Relaxed surfaces of Fe5Ir3 (R-3m)

Miller indices refer to the conventional cell with roughly a = 5.2 Å, c = 12.8 Å. A slab's termination, or an adsorbate's site, needn't be the most stable one. Unless it was free, the lattice is the bulk crystal's, which may come from another functional.

A (0001) slab (15 Fe and 9 Ir atoms, net moment 50.2 μB), relaxed in r2SCAN+rVV10 with the first 8 atoms held:
24
Lattice="5.3945 0 0 -2.6972 4.6718 0 0 0 24.6993" pbc="T T F"
Ir 1.349 0.779 11.312
Ir 4.046 0.779 11.312
Fe 0 3.115 11.312
Ir 2.697 3.115 11.312
Fe 0 0 13.388
Fe 2.697 0 13.388
Fe -1.349 2.336 13.388
Fe 1.349 2.336 13.388
Fe 0 0 7.113
Ir -1.345 2.338 7.228
Ir 1.345 2.338 7.228
Ir 0 4.667 7.228
Fe 0 1.55 9.225
Fe 2.697 1.557 9.226
Fe -1.355 3.897 9.225
Fe 1.355 3.897 9.225
Fe 2.697 1.557 15.419
Ir 0 1.552 15.477
Ir -1.353 3.896 15.477
Ir 1.353 3.896 15.477
Fe 1.438 0.83 17.535
Fe 3.957 0.83 17.535
Fe 2.697 3.011 17.535
Fe 0 3.115 17.5

A (10-14) slab (20 Fe and 12 Ir atoms, net moment 68.1 μB), relaxed in r2SCAN+rVV10 with the first 16 atoms held:
32
Lattice="5.3945 0 0 0 7.4858 0 0 0 23.3886" pbc="T T F"
Ir 1.349 1.944 9.751
Ir 4.046 1.944 9.751
Fe 1.349 5.687 9.751
Fe 4.046 5.687 9.751
Fe 0 0.145 11.047
Fe 2.697 0.145 11.047
Ir 0 3.887 11.047
Fe 2.697 3.887 11.047
Fe 1.349 2.088 12.342
Fe 4.046 2.088 12.342
Ir 1.349 5.831 12.342
Ir 4.046 5.831 12.342
Fe 0 0.289 13.638
Ir 2.697 0.289 13.638
Fe 0 4.032 13.638
Fe 2.697 4.032 13.638
Fe 1.33 1.94 7.211
Fe 4.065 1.94 7.211
Ir 1.336 5.561 7.338
Ir 4.059 5.561 7.338
Ir 2.697 0.096 8.291
Fe 0 0.058 8.394
Fe 0 3.716 8.387
Fe 2.697 3.735 8.371
Ir 1.339 2.187 15.004
Ir 4.056 2.187 15.004
Fe 1.389 5.991 15.004
Fe 4.005 5.991 15.004
Ir 0 4.269 16.035
Fe 0 0.276 16.083
Fe 2.697 0.327 16.145
Fe 2.697 4.052 16.105

A (20-25) slab (35 Fe and 21 Ir atoms, net moment 118.3 μB), relaxed in r2SCAN+rVV10 with the first 20 atoms held:
56
Lattice="5.3945 0 0 -2.6972 11.383 0 0 0 26.2475" pbc="T T F"
Fe 0 0 11.42
Ir 2.697 0 11.42
Ir -1.349 5.692 11.42
Ir 1.349 5.692 11.42
Fe 0 3.645 12.272
Fe 2.697 3.645 12.272
Fe -1.349 9.336 12.272
Fe 1.349 9.336 12.272
Ir 1.349 1.598 13.124
Ir 4.046 1.598 13.124
Fe 0 7.289 13.124
Ir 2.697 7.289 13.124
Fe 1.349 5.242 13.976
Fe 4.046 5.242 13.976
Fe 0 10.934 13.976
Fe 2.697 10.934 13.976
Ir 0 3.196 14.828
Fe 2.697 3.196 14.828
Ir -1.349 8.887 14.828
Ir 1.349 8.887 14.828
Fe 0 4.556 7.282
Fe 2.697 4.614 7.415
Ir 1.366 2.509 8.113
Ir 4.028 2.509 8.113
Ir 2.697 8.038 8.198
Fe 0 8.279 8.155
Fe 0 0.431 8.715
Fe 2.697 0.419 8.785
Fe -1.304 6.117 8.788
Fe 1.304 6.117 8.788
Ir -1.361 9.851 9.656
Ir 1.361 9.851 9.656
Ir 0 4.085 9.762
Fe 2.697 4.089 9.815
Fe 1.341 2.006 10.563
Fe 4.053 2.006 10.563
Fe 2.697 7.732 10.588
Fe 0 7.76 10.573
Fe 1.367 1.147 15.662
Fe 4.027 1.147 15.662
Fe 0 6.874 15.71
Fe 2.697 6.88 15.702
Ir 1.349 4.789 16.483
Ir 4.046 4.789 16.483
Ir 0 10.353 16.649
Fe 2.697 10.388 16.558
Fe 0 2.772 17.459
Fe 2.697 2.751 17.488
Fe -1.352 8.416 17.527
Fe 1.352 8.416 17.527
Ir 1.332 0.719 18.038
Ir 4.063 0.719 18.038
Fe 0 6.357 18.18
Ir 2.697 6.353 18.18
Fe 1.327 4.356 18.998
Fe 4.067 4.356 18.998
